Relaxed point defects in Ga7AlO12 (P-1)

Each is one defect in a periodic cell, named by the atoms that it adds and removes. Nearby atoms may have rearranged, and its site needn't be the most stable one. Unless it was free, the lattice is the bulk crystal's, which may come from another functional.

One interstitial Ag atom (AgAl6Ga42O72, charge -1), relaxed in r2SCAN:
121
Lattice="-5.3663 1.8145 7.8772 -6.663 5.2165 -7.8956 -10.4101 -6.9908 -0.017" pbc="T T T"
O -11.188 1.015 -6.927
O -16.154 -2.395 -6.789
Ga -10.649 2.652 -6.271
Al -12.543 0.027 -6.207
O -13.701 1.668 -6.148
O -14.133 -0.839 -5.715
Ga -17.422 -1.868 -5.563
Ga -15.423 0.792 -5.614
O -9.016 2.342 -5.36
O -11.685 3.334 -4.956
O -16.855 -0.257 -4.88
O -9.406 -0.364 -4.821
O -12.166 0.555 -4.445
Ga -14.006 -2.087 -4.336
Ga -5.6 2.223 -4.264
Ga -13.1 2.246 -4.242
O -6.867 3.859 -4.179
O -14.794 1.347 -3.732
O -7.301 1.303 -3.719
Ga -18.04 0.314 -3.595
Ga -10.579 0.291 -3.571
Ga -8.566 2.959 -3.597
O -12.408 -2.325 -3.47
O -9.452 4.686 -3.471
O -15.198 -1.52 -3.049
O -7.708 -1.502 -2.979
O -10.015 1.899 -2.881
Ga -14.627 0.084 -2.365
O -5.286 2.735 -2.417
O -12.769 2.814 -2.401
Ga -16.629 -2.563 -2.305
Ga -9.164 -2.531 -2.282
Ga -7.131 0.103 -2.297
O -17.919 -0.918 -2.199
O -10.445 -0.903 -2.151
O -10.892 -3.371 -1.754
O -7.932 3.557 -1.752
Ga -14.043 -4.457 -1.663
Al -12.07 -1.831 -1.689
Al -9.105 5.178 -1.698
O -20.5 -0.209 -1.566
O -13.001 -0.208 -1.575
O -5.487 -0.206 -1.553
Ga -11.147 2.519 -1.586
O -11.298 -6.064 -1.156
O -15.842 0.627 -1.093
O -13.486 -2.834 -1.004
O -6.007 -2.842 -0.956
O -8.311 0.694 -1.018
O -10.437 4.119 -1.008
O -12.792 5.534 -0.862
O -16.3 -2.061 -0.463
Ga -10.688 -4.565 -0.351
O -8.826 -2.037 -0.425
Ga -2.235 -0.194 -0.365
Ga -15.42 2.238 -0.381
Ga -17.261 -0.384 -0.303
Ga -9.772 -0.347 -0.294
Ga -7.802 2.329 -0.349
O -18.477 1.334 -0.199
O -11.025 1.33 -0.151
O -3.497 1.357 -0.201
O -18.949 -1.313 0.141
O -11.485 -1.306 0.167
O -3.968 -1.314 0.167
Ga -20.158 0.437 0.237
Ga -14.67 -2.339 0.324
Ga -12.707 0.306 0.285
Ga -5.203 0.381 0.272
Ag -13.884 4.138 0.274
Ga -11.445 4.793 0.347
O -9.077 -4.912 0.433
Ga -7.19 -2.31 0.359
O -6.159 2.059 0.421
O -13.785 1.87 0.504
O -11.893 -4.096 0.966
O -14.157 -0.734 1.034
O -6.655 -0.676 1.016
O -8.983 2.865 0.962
O -16.959 0.215 1.523
O -9.481 0.217 1.539
O -1.944 0.251 1.508
Al -13.301 -5.108 1.628
Ga -11.346 -2.471 1.623
Al -10.402 1.849 1.647
Ga -8.361 4.484 1.598
O -14.482 -3.554 1.718
O -11.566 3.461 1.714
O -4.5 0.944 2.099
O -12.027 0.93 2.184
Ga -15.336 -0.129 2.309
Ga -7.832 -0.081 2.294
Ga -5.8 2.555 2.279
O -17.126 -2.711 2.354
O -9.704 -2.726 2.405
Ga -13.314 2.461 2.371
O -19.922 -1.897 2.877
O -7.308 1.556 2.936
O -12.462 -1.885 2.952
O -12.966 -4.656 3.422
O -10.071 2.328 3.423
Ga -4.337 -0.258 3.502
Ga -11.897 -0.265 3.612
Ga -13.909 -2.971 3.654
O -15.146 -1.32 3.733
O -7.696 -1.307 3.706
O -15.603 -3.879 4.135
Ga -16.841 -2.23 4.231
Ga -9.39 -2.212 4.249
Ga -8.466 2.09 4.26
O -10.296 -0.51 4.459
O -5.615 0.372 4.621
O -7.929 3.737 4.879
O -10.83 -3.28 4.973
O -13.599 -2.432 5.503
Ga -6.978 -0.665 5.456
Ga -5.097 1.847 5.606
O -8.305 0.89 5.694
O -8.785 -1.641 6.153
Al -9.941 -0.032 6.233
Ga -11.956 -2.655 6.283

One interstitial Ag atom (AgAl6Ga42O72, atomic moments summing to 0.7 μB), loosely relaxed in r2SCAN:
121
Lattice="-5.3663 1.8145 7.8772 -6.663 5.2165 -7.8956 -10.4101 -6.9908 -0.017" pbc="T T T"
O -11.174 1.027 -6.93
O -16.167 -2.389 -6.797
Ga -10.663 2.662 -6.261
Al -12.539 0.033 -6.212
O -13.696 1.671 -6.149
O -14.13 -0.838 -5.719
Ga -17.423 -1.859 -5.561
Ga -15.42 0.794 -5.618
O -9.025 2.332 -5.373
O -16.853 -0.253 -4.88
O -11.689 3.344 -4.947
O -9.41 -0.37 -4.815
O -12.163 0.564 -4.448
Ga -14.006 -2.088 -4.339
Ga -5.6 2.227 -4.264
Ga -13.102 2.248 -4.239
O -6.874 3.857 -4.186
O -7.303 1.302 -3.719
O -14.791 1.351 -3.732
Ga -18.036 0.32 -3.595
Ga -10.583 0.286 -3.568
Ga -8.567 2.958 -3.601
O -12.409 -2.323 -3.471
O -9.455 4.682 -3.475
O -15.2 -1.523 -3.054
O -7.702 -1.501 -2.981
O -10.015 1.898 -2.889
Ga -14.626 0.079 -2.372
O -5.29 2.735 -2.419
O -12.771 2.823 -2.395
Ga -16.632 -2.562 -2.306
Ga -9.162 -2.531 -2.285
Ga -7.13 0.1 -2.29
O -17.922 -0.918 -2.202
O -10.445 -0.904 -2.15
O -10.891 -3.376 -1.755
O -7.936 3.557 -1.755
Ga -14.046 -4.454 -1.664
Al -12.071 -1.832 -1.688
O -15.422 3.581 -1.723
Al -9.106 5.177 -1.702
O -20.507 -0.214 -1.559
O -13.003 -0.204 -1.574
Ga -11.145 2.518 -1.594
O -5.486 -0.212 -1.541
O -11.286 -6.085 -1.151
O -15.844 0.617 -1.103
O -13.487 -2.835 -1.004
O -5.997 -2.845 -0.951
O -8.313 0.697 -1.019
O -10.45 4.123 -1.017
O -12.856 5.488 -0.823
O -16.302 -2.062 -0.464
Ga -10.687 -4.573 -0.355
O -8.821 -2.034 -0.43
Ga -2.243 -0.187 -0.368
Ga -15.439 2.221 -0.392
Ga -7.803 2.331 -0.35
Ga -17.265 -0.388 -0.306
Ga -9.773 -0.347 -0.296
O -18.473 1.339 -0.202
O -11.034 1.335 -0.155
O -3.5 1.353 -0.203
O -18.954 -1.311 0.141
O -11.484 -1.303 0.167
O -3.936 -1.327 0.173
Ga -20.154 0.44 0.241
Ga -14.669 -2.335 0.322
Ga -12.71 0.308 0.284
Ga -5.204 0.385 0.276
Ag -13.85 4.082 0.318
Ga -11.428 4.801 0.347
O -9.076 -4.912 0.43
Ga -7.189 -2.31 0.355
O -6.163 2.059 0.423
O -13.808 1.872 0.512
O -11.891 -4.102 0.961
O -14.157 -0.728 1.031
O -6.647 -0.681 1.019
O -8.987 2.871 0.956
O -16.954 0.224 1.515
O -9.478 0.222 1.535
O -1.945 0.244 1.505
Al -13.299 -5.109 1.63
Ga -11.344 -2.476 1.617
Al -10.401 1.852 1.643
Ga -8.361 4.485 1.598
O -14.482 -3.553 1.714
O -11.576 3.467 1.704
O -4.501 0.943 2.102
O -12.028 0.931 2.183
Ga -15.339 -0.132 2.308
Ga -7.831 -0.079 2.289
Ga -5.801 2.561 2.275
O -17.129 -2.709 2.355
O -9.701 -2.726 2.402
Ga -13.315 2.441 2.395
O -19.929 -1.894 2.87
O -12.456 -1.884 2.945
O -7.303 1.552 2.942
O -12.963 -4.654 3.423
O -10.072 2.332 3.42
Ga -4.344 -0.248 3.513
Ga -13.905 -2.965 3.646
Ga -11.89 -0.269 3.612
O -15.145 -1.318 3.732
O -7.696 -1.302 3.708
O -15.6 -3.872 4.128
Ga -16.841 -2.226 4.232
Ga -9.387 -2.213 4.245
Ga -8.464 2.095 4.257
O -10.291 -0.516 4.464
O -5.609 0.377 4.652
O -7.926 3.736 4.885
O -10.82 -3.276 4.978
O -13.595 -2.431 5.497
Ga -6.986 -0.661 5.451
Ga -5.082 1.871 5.593
O -8.307 0.892 5.692
Al -9.936 -0.034 6.238
Ga -11.957 -2.652 6.28

One interstitial Ag atom (AgAl6Ga42O72, charge +2, atomic moments summing to 0.9 μB), relaxed in r2SCAN:
121
Lattice="-5.3663 1.8145 7.8772 -6.663 5.2165 -7.8956 -10.4101 -6.9908 -0.017" pbc="T T T"
O -11.177 1.076 -6.88
O -16.184 -2.312 -6.801
Ga -10.563 2.702 -6.279
Al -12.545 0.057 -6.189
O -13.699 1.687 -6.134
O -14.132 -0.826 -5.721
Ga -15.422 0.809 -5.623
Ga -17.435 -1.825 -5.542
O -8.888 2.353 -5.547
O -16.851 -0.225 -4.868
O -11.637 3.334 -4.948
O -9.441 -0.366 -4.785
O -12.195 0.57 -4.416
Ga -14.02 -2.088 -4.348
Ga -13.095 2.275 -4.254
Ga -5.597 2.243 -4.247
O -6.862 3.862 -4.197
O -7.299 1.307 -3.72
O -14.781 1.384 -3.714
Ga -8.547 2.971 -3.657
Ga -18.034 0.345 -3.583
O -12.423 -2.321 -3.476
Ga -10.623 0.27 -3.546
O -9.449 4.676 -3.496
O -15.203 -1.519 -3.061
O -7.694 -1.498 -2.993
O -10.006 1.912 -2.962
Ga -14.618 0.08 -2.385
O -5.291 2.739 -2.413
O -12.755 2.891 -2.363
Ga -16.632 -2.552 -2.306
Ga -9.168 -2.534 -2.287
Ga -7.137 0.094 -2.276
O -17.923 -0.917 -2.209
O -10.458 -0.916 -2.139
O -10.902 -3.403 -1.752
O -7.945 3.559 -1.776
Al -12.083 -1.851 -1.683
O -15.402 3.581 -1.662
Al -9.099 5.189 -1.723
Ga -14.052 -4.463 -1.649
O -20.481 -0.186 -1.55
O -13.01 -0.212 -1.564
Ga -11.08 2.544 -1.629
O -5.487 -0.208 -1.533
O -11.243 -6.194 -1.091
O -15.869 0.57 -1.125
O -13.498 -2.841 -0.997
O -8.337 0.714 -1.037
O -10.467 4.17 -1.03
O -5.986 -2.848 -0.946
O -13.026 5.347 -0.603
O -16.324 -2.083 -0.453
Ga -10.703 -4.61 -0.354
O -8.804 -2.023 -0.445
Ga -15.654 2.18 -0.404
Ga -7.798 2.343 -0.368
Ga -17.284 -0.413 -0.3
Ga -9.771 -0.358 -0.302
Ga -2.271 -0.22 -0.304
O -3.503 1.343 -0.189
O -18.449 1.37 -0.202
O -11.075 1.358 -0.181
Ag -13.503 3.531 -0.014
O -18.971 -1.3 0.15
O -11.477 -1.312 0.174
O -3.904 -1.327 0.168
Ga -20.137 0.484 0.247
Ga -14.687 -2.35 0.321
Ga -12.708 0.251 0.291
Ga -5.209 0.39 0.287
O -9.066 -4.877 0.419
Ga -7.183 -2.313 0.355
O -6.175 2.054 0.43
Ga -11.353 4.882 0.372
O -13.982 1.715 0.572
O -8.995 2.879 0.932
O -11.892 -4.118 0.964
O -6.644 -0.683 1.023
O -14.148 -0.765 1.059
O -9.493 0.239 1.52
O -16.942 0.255 1.498
Ga -11.338 -2.497 1.617
O -1.97 0.243 1.551
Al -10.411 1.87 1.61
O -11.606 3.481 1.631
Ga -8.363 4.482 1.592
Al -13.308 -5.108 1.652
O -14.489 -3.556 1.719
O -4.523 0.947 2.125
O -12.045 0.95 2.176
Ga -15.343 -0.126 2.303
Ga -7.843 -0.064 2.263
Ga -5.812 2.565 2.272
O -17.144 -2.711 2.36
O -9.689 -2.708 2.399
Ga -13.341 2.413 2.469
O -19.954 -1.888 2.842
O -12.431 -1.88 2.949
O -7.286 1.529 2.978
O -12.969 -4.637 3.443
O -10.078 2.357 3.39
Ga -4.359 -0.24 3.532
Ga -13.904 -2.934 3.618
Ga -11.871 -0.266 3.612
O -15.153 -1.304 3.732
O -7.681 -1.277 3.707
O -15.605 -3.841 4.114
Ga -16.855 -2.209 4.227
Ga -9.381 -2.213 4.234
Ga -8.473 2.11 4.252
O -10.267 -0.513 4.474
O -5.542 0.394 4.771
O -7.915 3.725 4.913
O -10.802 -3.258 5.003
Ga -7.007 -0.571 5.399
O -13.611 -2.434 5.485
Ga -5.008 1.969 5.557
O -8.301 0.895 5.689
Ga -11.982 -2.637 6.27
Al -9.934 -0.024 6.254

One interstitial Cl atom (Al6ClGa42O72, charge -1), loosely relaxed in r2SCAN:
121
Lattice="-5.3663 1.8145 7.8772 -6.663 5.2165 -7.8956 -10.4101 -6.9908 -0.017" pbc="T T T"
O -16.18 -2.435 -6.85
Al -12.503 0.054 -6.25
Ga -10.591 2.632 -6.282
O -13.677 1.681 -6.193
Cl -8.315 3.228 -6.186
O -14.114 -0.826 -5.742
Ga -17.386 -1.828 -5.58
Ga -15.398 0.81 -5.649
O -11.695 3.377 -5.027
O -16.809 -0.229 -4.868
O -9.593 1.716 -4.906
O -12.129 0.556 -4.48
Ga -13.991 -2.052 -4.343
Ga -13.057 2.245 -4.274
Ga -5.601 2.26 -4.286
O -6.822 3.935 -4.101
O -14.761 1.368 -3.762
Ga -10.432 0.403 -3.701
O -7.301 1.332 -3.736
Ga -18.022 0.339 -3.613
O -12.389 -2.314 -3.494
Ga -8.623 2.885 -3.532
O -9.481 4.62 -3.46
O -15.164 -1.482 -3.045
O -7.627 -1.534 -2.896
O -9.908 1.829 -2.561
Ga -14.608 0.126 -2.373
O -5.278 2.747 -2.42
O -12.752 2.793 -2.435
Ga -16.622 -2.534 -2.32
Ga -9.165 -2.512 -2.29
Ga -7.105 0.119 -2.309
O -17.926 -0.89 -2.212
O -10.413 -0.884 -2.205
O -10.881 -3.398 -1.764
Ga -14.039 -4.452 -1.675
Al -12.038 -1.787 -1.722
O -7.932 3.585 -1.716
Al -9.126 5.165 -1.672
O -20.482 -0.2 -1.595
O -12.991 -0.165 -1.569
O -5.465 -0.182 -1.563
Ga -11.18 2.551 -1.531
O -13.47 -2.812 -1.058
O -15.785 0.716 -1.088
O -5.974 -2.825 -0.964
O -8.208 0.656 -0.952
O -10.521 4.174 -0.959
O -13.129 5.192 -0.753
O -16.271 -2.005 -0.492
Ga -10.735 -4.627 -0.359
O -8.831 -2.029 -0.422
Ga -15.275 2.339 -0.405
Ga -17.237 -0.326 -0.347
Ga -9.767 -0.303 -0.345
Ga -2.23 -0.288 -0.338
Ga -7.788 2.332 -0.345
O -18.479 1.346 -0.219
O -3.495 1.368 -0.225
O -11.029 1.345 -0.116
O -18.926 -1.285 0.126
O -11.469 -1.255 0.132
O -3.952 -1.305 0.155
Ga -20.167 0.412 0.23
Ga -14.629 -2.303 0.27
Ga -7.174 -2.272 0.322
Ga -12.704 0.37 0.289
Ga -5.173 0.39 0.264
Ga -11.688 4.75 0.343
O -9.105 -4.939 0.424
O -6.136 2.076 0.418
O -13.679 2.065 0.465
O -11.907 -3.981 0.901
O -16.506 2.857 0.854
O -14.152 -0.689 0.979
O -6.628 -0.658 1.008
O -8.958 2.868 0.965
O -1.819 0.52 1.411
O -16.939 0.235 1.492
O -9.461 0.232 1.527
Al -13.285 -5.026 1.588
Ga -11.297 -2.405 1.584
Ga -8.383 4.509 1.574
O -14.483 -3.511 1.682
Al -10.396 1.867 1.656
O -11.524 3.429 1.708
O -4.465 0.963 2.105
O -12.013 0.935 2.186
O -17.145 -2.702 2.345
Ga -15.353 -0.196 2.29
Ga -7.816 -0.07 2.277
Ga -13.369 2.444 2.343
Ga -5.792 2.582 2.251
O -9.68 -2.709 2.392
O -19.91 -1.867 2.879
O -12.445 -1.86 2.914
O -7.265 1.548 2.95
O -14.594 1.19 3.134
O -12.943 -4.612 3.402
O -10.049 2.356 3.432
Ga -4.362 -0.25 3.506
Ga -13.883 -2.942 3.638
Ga -11.903 -0.252 3.61
O -15.145 -1.373 3.72
O -7.674 -1.29 3.694
O -15.579 -3.883 4.1
Ga -16.841 -2.223 4.224
Ga -9.362 -2.193 4.234
Ga -8.441 2.104 4.252
O -10.287 -0.511 4.444
O -5.584 0.341 4.71
O -7.889 3.733 4.9
O -10.8 -3.259 4.963
O -13.57 -2.417 5.485
Ga -7.01 -0.7 5.493
Ga -5.042 1.879 5.539
O -8.32 0.91 5.663
O -8.726 -1.601 6.139
Al -9.918 -0.005 6.216
Ga -11.928 -2.633 6.272
O -16.608 -4.385 6.736

One interstitial Cl atom (Al6ClGa42O72, charge +1), loosely relaxed in r2SCAN:
121
Lattice="-5.3663 1.8145 7.8772 -6.663 5.2165 -7.8956 -10.4101 -6.9908 -0.017" pbc="T T T"
Cl -8.422 2.833 -6.888
O -16.195 -2.414 -6.844
Ga -10.822 2.717 -6.351
Al -12.502 0.046 -6.24
O -13.663 1.685 -6.166
O -14.114 -0.824 -5.732
Ga -17.428 -1.838 -5.596
Ga -15.402 0.797 -5.626
O -9.171 2.256 -5.298
O -16.843 -0.248 -4.895
O -11.707 3.378 -4.935
O -12.119 0.588 -4.48
Ga -14.001 -2.059 -4.339
Ga -5.574 2.227 -4.269
Ga -13.092 2.245 -4.227
O -6.895 3.863 -4.221
O -7.3 1.318 -3.761
O -14.775 1.352 -3.738
Ga -18.022 0.337 -3.613
Ga -10.537 0.292 -3.605
Ga -8.555 2.976 -3.561
O -12.404 -2.312 -3.474
O -9.459 4.69 -3.471
O -15.194 -1.487 -3.059
O -7.69 -1.5 -2.99
O -9.994 1.898 -2.884
O -12.77 2.785 -2.382
O -5.288 2.774 -2.438
Ga -16.623 -2.521 -2.315
Ga -9.155 -2.53 -2.291
Ga -14.619 0.105 -2.346
Ga -7.138 0.115 -2.327
O -17.903 -0.893 -2.208
O -10.43 -0.903 -2.18
O -10.881 -3.398 -1.755
O -7.922 3.581 -1.752
Ga -14.054 -4.424 -1.669
Al -12.054 -1.819 -1.691
O -15.372 3.638 -1.688
Al -9.099 5.195 -1.695
O -20.484 -0.199 -1.561
O -12.98 -0.186 -1.58
O -5.504 -0.171 -1.573
Ga -11.141 2.504 -1.594
O -11.235 -6.195 -1.09
O -15.779 0.715 -1.06
O -13.48 -2.811 -1.014
O -8.297 0.713 -1.039
O -10.463 4.126 -1.022
O -5.986 -2.831 -0.945
O -13.048 5.214 -0.639
O -16.277 -2.01 -0.476
Ga -10.701 -4.606 -0.353
O -8.826 -2.025 -0.443
Ga -2.308 -0.158 -0.367
Ga -15.246 2.324 -0.359
Ga -7.799 2.341 -0.354
Ga -17.225 -0.326 -0.322
Ga -9.756 -0.329 -0.311
O -18.46 1.349 -0.202
O -10.983 1.33 -0.158
O -3.527 1.394 -0.202
O -18.938 -1.29 0.133
O -11.46 -1.29 0.153
O -4.043 -1.236 0.155
Ga -20.148 0.436 0.248
Ga -14.649 -2.306 0.316
Ga -7.206 -2.297 0.339
Ga -12.68 0.325 0.276
Ga -5.231 0.414 0.264
O -9.074 -4.916 0.427
O -6.166 2.083 0.431
Ga -11.406 4.726 0.39
O -13.651 1.963 0.481
O -11.892 -4.073 0.944
O -16.479 2.854 0.912
O -14.133 -0.701 1.022
O -6.649 -0.678 1.016
O -8.957 2.888 0.965
O -16.942 0.229 1.519
O -9.429 0.221 1.529
O -1.947 0.335 1.484
Al -13.308 -5.07 1.633
Ga -11.311 -2.461 1.601
Ga -8.342 4.516 1.592
O -14.485 -3.526 1.713
Al -10.347 1.837 1.662
O -11.494 3.41 1.727
O -4.514 0.961 2.138
O -11.968 0.903 2.184
Ga -15.323 -0.128 2.298
Ga -7.805 -0.086 2.312
Ga -13.249 2.397 2.332
Ga -5.796 2.576 2.276
O -17.128 -2.705 2.37
O -9.676 -2.721 2.398
O -19.921 -1.869 2.861
O -12.431 -1.885 2.933
O -14.728 1.442 3.03
O -7.249 1.527 2.991
O -12.96 -4.633 3.429
O -10.022 2.336 3.441
Ga -13.884 -2.938 3.635
Ga -11.873 -0.281 3.618
Ga -4.38 -0.224 3.564
O -15.137 -1.31 3.725
O -7.682 -1.3 3.735
O -15.582 -3.856 4.13
Ga -16.837 -2.203 4.233
Ga -9.369 -2.213 4.25
Ga -8.422 2.104 4.28
O -10.274 -0.519 4.474
O -5.588 0.337 4.824
O -7.889 3.738 4.928
O -10.794 -3.27 4.977
O -13.567 -2.419 5.49
Ga -7.025 -0.721 5.531
Ga -5.028 1.924 5.564
O -8.299 0.918 5.729
Al -9.947 0.004 6.231
Ga -11.926 -2.646 6.281

One interstitial Cl atom (Al6ClGa42O72, atomic moments summing to 0.9 μB), loosely relaxed in r2SCAN:
121
Lattice="-5.3663 1.8145 7.8772 -6.663 5.2165 -7.8956 -10.4101 -6.9908 -0.017" pbc="T T T"
O -16.189 -2.422 -6.829
Cl -8.399 2.905 -6.655
Ga -10.709 2.684 -6.317
Al -12.499 0.059 -6.243
O -13.673 1.687 -6.177
O -14.108 -0.819 -5.727
Ga -17.424 -1.842 -5.584
Ga -15.4 0.8 -5.632
O -9.421 2.006 -4.979
O -11.722 3.398 -4.996
O -16.834 -0.247 -4.886
O -12.09 0.606 -4.487
Ga -13.998 -2.064 -4.342
Ga -5.586 2.229 -4.285
Ga -13.078 2.258 -4.253
O -6.912 3.869 -4.189
O -7.289 1.313 -3.743
O -14.762 1.356 -3.746
Ga -18.023 0.338 -3.613
Ga -10.47 0.371 -3.641
O -12.399 -2.312 -3.487
Ga -8.583 2.939 -3.505
O -9.476 4.661 -3.453
O -15.192 -1.487 -3.061
O -7.665 -1.517 -2.953
O -9.946 1.851 -2.668
Ga -14.619 0.108 -2.355
O -12.761 2.801 -2.409
O -5.285 2.768 -2.443
Ga -16.628 -2.529 -2.323
Ga -9.158 -2.519 -2.289
Ga -7.119 0.109 -2.316
O -17.918 -0.893 -2.211
O -10.418 -0.888 -2.193
O -10.882 -3.383 -1.765
Ga -14.049 -4.44 -1.675
Al -12.047 -1.801 -1.713
O -7.92 3.582 -1.728
Al -9.115 5.187 -1.676
O -20.502 -0.206 -1.566
O -12.99 -0.181 -1.575
O -5.481 -0.172 -1.577
Ga -11.182 2.523 -1.538
O -11.258 -6.147 -1.128
O -15.783 0.72 -1.071
O -13.476 -2.816 -1.034
O -5.984 -2.825 -0.957
O -8.246 0.679 -0.989
O -10.472 4.133 -0.982
O -12.976 5.327 -0.809
O -16.271 -2.005 -0.489
Ga -10.7 -4.592 -0.362
O -8.832 -2.03 -0.43
Ga -2.264 -0.216 -0.373
Ga -15.248 2.333 -0.377
Ga -17.23 -0.326 -0.33
Ga -9.761 -0.319 -0.322
Ga -7.782 2.329 -0.342
O -18.469 1.348 -0.209
O -3.5 1.375 -0.219
O -11.006 1.327 -0.126
O -18.928 -1.288 0.135
O -11.469 -1.281 0.146
O -4.012 -1.26 0.151
Ga -20.157 0.424 0.244
Ga -14.641 -2.311 0.297
Ga -7.191 -2.283 0.332
Ga -12.692 0.333 0.287
Ga -5.198 0.393 0.262
Ga -11.546 4.753 0.343
O -9.084 -4.928 0.429
O -6.132 2.081 0.415
O -13.654 1.997 0.474
O -11.89 -4.049 0.932
O -16.483 2.856 0.888
O -14.145 -0.7 1.009
O -6.653 -0.659 1.003
O -8.944 2.867 0.968
O -16.939 0.241 1.508
O -9.456 0.221 1.536
O -1.915 0.374 1.469
Al -13.294 -5.062 1.61
Ga -11.31 -2.445 1.597
Ga -8.36 4.504 1.586
O -14.475 -3.524 1.7
Al -10.369 1.853 1.659
O -11.485 3.424 1.71
O -4.49 0.965 2.114
O -11.995 0.919 2.191
Ga -15.341 -0.161 2.3
Ga -7.815 -0.076 2.295
Ga -13.29 2.425 2.34
Ga -5.787 2.573 2.266
O -17.127 -2.702 2.352
O -9.681 -2.72 2.4
O -19.916 -1.874 2.87
O -12.438 -1.876 2.928
O -7.269 1.548 2.953
O -14.676 1.341 3.073
O -12.951 -4.629 3.415
O -10.038 2.332 3.44
Ga -4.361 -0.232 3.526
Ga -13.887 -2.949 3.645
Ga -11.881 -0.27 3.616
O -15.136 -1.34 3.725
O -7.685 -1.293 3.716
O -15.586 -3.871 4.12
Ga -16.837 -2.217 4.227
Ga -9.365 -2.203 4.244
Ga -8.432 2.106 4.261
O -10.278 -0.519 4.467
O -5.607 0.357 4.707
O -7.9 3.743 4.9
O -10.793 -3.266 4.974
O -13.569 -2.419 5.491
Ga -7.014 -0.697 5.507
Ga -5.063 1.882 5.569
O -8.312 0.919 5.69
O -8.699 -1.579 6.188
Al -9.931 0.004 6.23
Ga -11.927 -2.637 6.278

One interstitial Mg atom (Al6Ga42MgO72, charge +2), loosely relaxed in r2SCAN:
121
Lattice="-5.3663 1.8145 7.8772 -6.663 5.2165 -7.8956 -10.4101 -6.9908 -0.017" pbc="T T T"
O -11.092 1.126 -6.93
O -5.85 4.558 -6.849
Ga -10.505 2.748 -6.278
Al -12.49 0.085 -6.25
O -13.655 1.717 -6.155
O -14.124 -0.814 -5.723
Ga -15.399 0.795 -5.652
Ga -17.417 -1.871 -5.55
O -8.871 2.495 -5.478
O -14.556 -3.677 -4.98
O -11.588 3.49 -4.953
O -9.348 -0.272 -4.872
O -16.867 -0.237 -4.894
O -12.106 0.578 -4.474
Ga -14.01 -2.046 -4.322
Ga -13.035 2.205 -4.251
Ga -5.572 2.25 -4.246
O -6.803 3.879 -4.145
O -7.274 1.321 -3.754
O -14.763 1.328 -3.737
Ga -18.069 0.26 -3.585
Ga -10.522 0.305 -3.588
Ga -8.464 2.927 -3.6
O -12.413 -2.303 -3.456
O -9.234 4.694 -3.369
O -15.194 -1.496 -3.026
O -9.993 1.953 -2.955
O -12.904 -5.044 -2.894
Ga -7.137 0.085 -2.364
O -5.265 2.738 -2.383
O -12.76 2.788 -2.438
Ga -9.149 -2.569 -2.28
Ga -16.606 -2.547 -2.252
Ga -14.63 0.09 -2.318
O -10.423 -0.92 -2.193
O -17.87 -0.889 -2.133
O -10.881 -3.426 -1.751
Al -12.061 -1.825 -1.675
O -5.464 -0.211 -1.659
O -7.897 3.553 -1.684
Ga -14.047 -4.437 -1.593
O -20.465 -0.191 -1.574
O -12.988 -0.192 -1.572
Ga -11.111 2.568 -1.641
Al -9.058 5.174 -1.578
O -8.308 0.689 -1.083
O -15.798 0.751 -1.068
O -13.462 -2.824 -0.961
O -10.543 4.201 -1.008
O -8.794 -2.036 -0.453
O -13.321 5.007 -0.474
Ga -10.721 -4.679 -0.381
O -16.251 -1.993 -0.423
Ga -9.761 -0.358 -0.367
Ga -15.295 2.36 -0.352
Ga -2.262 -0.352 -0.265
Ga -17.211 -0.314 -0.294
Ga -7.797 2.28 -0.324
O -3.503 1.322 -0.158
O -18.467 1.37 -0.173
O -11.023 1.375 -0.233
O -11.462 -1.303 0.143
O -3.953 -1.316 0.133
O -18.937 -1.265 0.172
Ga -12.693 0.403 0.249
Ga -5.227 0.373 0.155
Ga -7.142 -2.241 0.333
Ga -20.172 0.413 0.268
Ga -11.687 4.745 0.331
O -9.087 -4.928 0.418
Ga -14.618 -2.264 0.353
O -13.655 2.096 0.4
O -6.14 2.066 0.435
O -6.625 -0.624 0.949
O -8.994 2.89 0.928
O -11.879 -4.148 0.961
O -14.115 -0.64 1.034
O -9.614 0.292 1.425
O -16.92 0.275 1.527
Al -13.317 -5.115 1.614
Ga -11.305 -2.504 1.568
O -2.018 0.198 1.606
Al -10.455 1.948 1.564
Ga -8.418 4.506 1.588
O -14.486 -3.548 1.716
O -11.573 3.495 1.703
O -12.046 0.99 2.135
O -4.596 0.92 2.2
Ga -13.314 2.609 2.233
Ga -5.84 2.614 2.244
Ga -15.298 -0.054 2.314
O -17.211 -2.754 2.397
O -9.664 -2.682 2.421
Mg -6.255 -0.197 2.766
O -12.437 -1.926 2.905
Ga -8.803 -0.089 2.918
O -7.433 1.365 2.989
O -13.023 -4.733 3.444
O -10.014 2.349 3.394
Ga -11.953 -0.265 3.499
Ga -13.907 -2.974 3.619
Ga -3.997 -0.15 3.617
O -15.147 -1.309 3.699
O -7.635 -1.293 3.717
O -15.636 -3.888 4.108
Ga -16.85 -2.174 4.228
O -10.182 -0.484 4.233
Ga -9.376 -2.413 4.342
Ga -8.424 2.189 4.324
O -5.516 0.279 4.72
O -13.043 0.27 4.856
O -10.893 -3.302 4.958
O -13.613 -2.468 5.469
Ga -5.02 1.889 5.543
Ga -7.003 -0.747 5.636
O -8.287 0.869 5.668
O -8.792 -1.639 6.104
Al -9.911 -0.027 6.215
Ga -11.99 -2.668 6.297
O -16.597 -4.507 6.827
O -11.364 -1.013 6.83
